Relaxed structures: Cd(0001) on CaO(110) (rock salt structure)

The metal film is strained to fit the substrate, and the learned potential PET-MAD placed it. DFT then relaxed the substrate's upper half and the film's two nearest planes, with the rest of the film rigid.

The strained film alone (60 Cd atoms), relaxed in r2SCAN+rVV10:
60
Lattice="3.3798 9.5595 0 -10.1394 4.7797 0 0 0 28.9856" pbc="T T F"
Cd -0.544 2.492 14.648
Cd -3.524 3.149 14.701
Cd -6.002 8.636 14.732
Cd -6.554 3.779 14.89
Cd -4.732 5.887 14.872
Cd 0.05 7.366 14.938
Cd 1.15 9.904 14.916
Cd -6.141 13.979 14.856
Cd -1.79 5.283 15.022
Cd -2.993 8.043 15.002
Cd -1.634 10.433 15.011
Cd -7.21 11.441 14.969
Cd -7.732 6.516 15.069
Cd -4.408 10.863 15.081
Cd 1.174 4.55 15.186
Cd 2.213 8.654 17.577
Cd -3.427 3.92 17.767
Cd -5.908 5.798 17.811
Cd -3.202 6.757 17.828
Cd -2.945 9.602 17.815
Cd -0.267 10.629 17.833
Cd -0.939 1.948 17.865
Cd -6.125 2.917 17.859
Cd -0.716 4.835 17.882
Cd -8.616 4.883 17.86
Cd 1.977 5.829 17.91
Cd -8.381 7.743 17.854
Cd -5.661 8.694 17.91
Cd -5.466 11.573 17.882
Cd -0.487 7.743 17.983
Cd -4.41 2.606 20.587
Cd -1.706 3.562 20.587
Cd -6.888 4.518 20.587
Cd 0.998 4.518 20.587
Cd -4.185 5.474 20.587
Cd -9.367 6.43 20.587
Cd -1.481 6.43 20.587
Cd -6.663 7.386 20.587
Cd 1.223 7.386 20.587
Cd -3.959 8.342 20.587
Cd -1.255 9.298 20.587
Cd -6.438 10.254 20.587
Cd 1.448 10.254 20.587
Cd -3.734 11.21 20.587
Cd -6.213 13.122 20.587
Cd -0.955 1.969 23.372
Cd -6.137 2.925 23.372
Cd -3.433 3.881 23.372
Cd -8.616 4.837 23.372
Cd -0.73 4.837 23.372
Cd -5.912 5.793 23.372
Cd 1.974 5.793 23.372
Cd -3.208 6.749 23.372
Cd -8.391 7.705 23.372
Cd -0.504 7.705 23.372
Cd -5.687 8.661 23.372
Cd 2.2 8.661 23.372
Cd -2.983 9.617 23.372
Cd -0.279 10.572 23.372
Cd -5.461 11.528 23.372

The substrate's slab alone (35 Ca and 35 O atoms), relaxed in r2SCAN+rVV10:
70
Lattice="3.3798 9.5595 0 -10.1394 4.7797 0 0 0 28.9856" pbc="T T F"
Ca -5.073 2.391 5.5
Ca -1.693 2.391 5.5
O -8.449 4.779 5.531
O -5.069 4.779 5.531
O -1.689 4.779 5.531
Ca -8.452 7.17 5.5
Ca -5.073 7.17 5.5
Ca -1.693 7.17 5.5
Ca 1.687 7.17 5.5
O -8.449 9.559 5.531
O -5.069 9.559 5.531
O -1.689 9.559 5.531
O 1.691 9.559 5.531
Ca -5.073 11.95 5.5
O -3.381 2.39 7.043
O -0.001 2.39 7.043
Ca -6.759 4.778 7.042
Ca -3.379 4.778 7.042
Ca 0.001 4.778 7.042
O -6.76 7.17 7.043
O -3.381 7.17 7.043
O -0.001 7.17 7.043
Ca -6.759 9.558 7.042
Ca -3.379 9.558 7.042
Ca 0.001 9.558 7.042
O -6.76 11.95 7.043
O -3.381 11.949 7.043
Ca -6.759 14.338 7.042
Ca -5.07 2.39 8.795
Ca -1.69 2.39 8.795
O -8.45 4.78 8.795
O -5.07 4.78 8.795
O -1.69 4.78 8.795
O 1.69 4.78 8.795
Ca -8.45 7.17 8.795
Ca -5.07 7.17 8.795
Ca -1.69 7.17 8.795
Ca 1.69 7.17 8.795
O -5.07 9.559 8.795
O -1.69 9.559 8.795
O 1.69 9.559 8.795
Ca -5.07 11.949 8.795
O -3.381 2.39 10.555
O -0.001 2.39 10.555
Ca -10.138 4.78 10.551
Ca -6.758 4.78 10.551
Ca -3.378 4.78 10.551
Ca 0.002 4.78 10.551
O -6.761 7.17 10.555
O -3.381 7.17 10.555
O -0.001 7.17 10.555
Ca -6.758 9.56 10.551
Ca -3.378 9.56 10.551
Ca 0.002 9.56 10.551
O -6.761 11.95 10.555
O -3.381 11.95 10.555
Ca -5.071 2.395 12.093
Ca -1.691 2.395 12.093
O -8.451 4.771 12.06
O -5.071 4.771 12.06
O -1.691 4.771 12.06
Ca -8.451 7.175 12.093
Ca -5.071 7.175 12.093
Ca -1.691 7.174 12.093
Ca 1.689 7.175 12.093
O -8.451 9.55 12.06
O -5.071 9.55 12.06
O -1.691 9.55 12.06
O 1.689 9.55 12.06
Ca -5.071 11.954 12.093

The strained film alone (60 Cd atoms), relaxed in r2SCAN+rVV10:
60
Lattice="3.3798 9.5595 0 -10.1394 4.7797 0 0 0 28.9856" pbc="T T F"
Cd -2.152 1.448 14.389
Cd 0.552 2.404 14.39
Cd -4.63 3.36 14.389
Cd -1.926 4.315 14.389
Cd -7.109 5.271 14.389
Cd 0.778 5.271 14.389
Cd -4.405 6.227 14.389
Cd -1.701 7.183 14.389
Cd -6.883 8.139 14.389
Cd 1.003 8.139 14.389
Cd -4.179 9.095 14.389
Cd -1.476 10.051 14.389
Cd -6.658 11.007 14.389
Cd -3.954 11.963 14.389
Cd -6.433 13.875 14.389
Cd -1.172 2.725 17.217
Cd -6.354 3.681 17.217
Cd -3.65 4.637 17.217
Cd -8.833 5.593 17.217
Cd -0.946 5.593 17.217
Cd -6.129 6.549 17.217
Cd 1.757 6.549 17.217
Cd -3.425 7.505 17.217
Cd -8.607 8.461 17.217
Cd -0.721 8.461 17.217
Cd -5.903 9.417 17.217
Cd 1.983 9.416 17.217
Cd -3.2 10.373 17.217
Cd -0.496 11.328 17.217
Cd -5.678 12.284 17.217
Cd -2.152 1.439 19.964
Cd 0.552 2.395 19.964
Cd -4.631 3.351 19.964
Cd -1.927 4.307 19.964
Cd -7.109 5.263 19.964
Cd 0.777 5.263 19.964
Cd -4.405 6.219 19.964
Cd -1.702 7.175 19.964
Cd -6.884 8.131 19.964
Cd 1.002 8.131 19.964
Cd -4.18 9.087 19.964
Cd -1.476 10.043 19.964
Cd -6.659 10.999 19.964
Cd -3.955 11.955 19.964
Cd -6.433 13.867 19.964
Cd -1.176 2.714 22.75
Cd -6.358 3.67 22.75
Cd -3.654 4.626 22.75
Cd -8.837 5.582 22.75
Cd -0.951 5.582 22.75
Cd -6.133 6.538 22.75
Cd 1.753 6.538 22.75
Cd -3.429 7.494 22.75
Cd -8.611 8.45 22.75
Cd -0.725 8.45 22.75
Cd -5.908 9.406 22.75
Cd 1.979 9.405 22.75
Cd -3.204 10.362 22.75
Cd -0.5 11.317 22.75
Cd -5.682 12.273 22.75
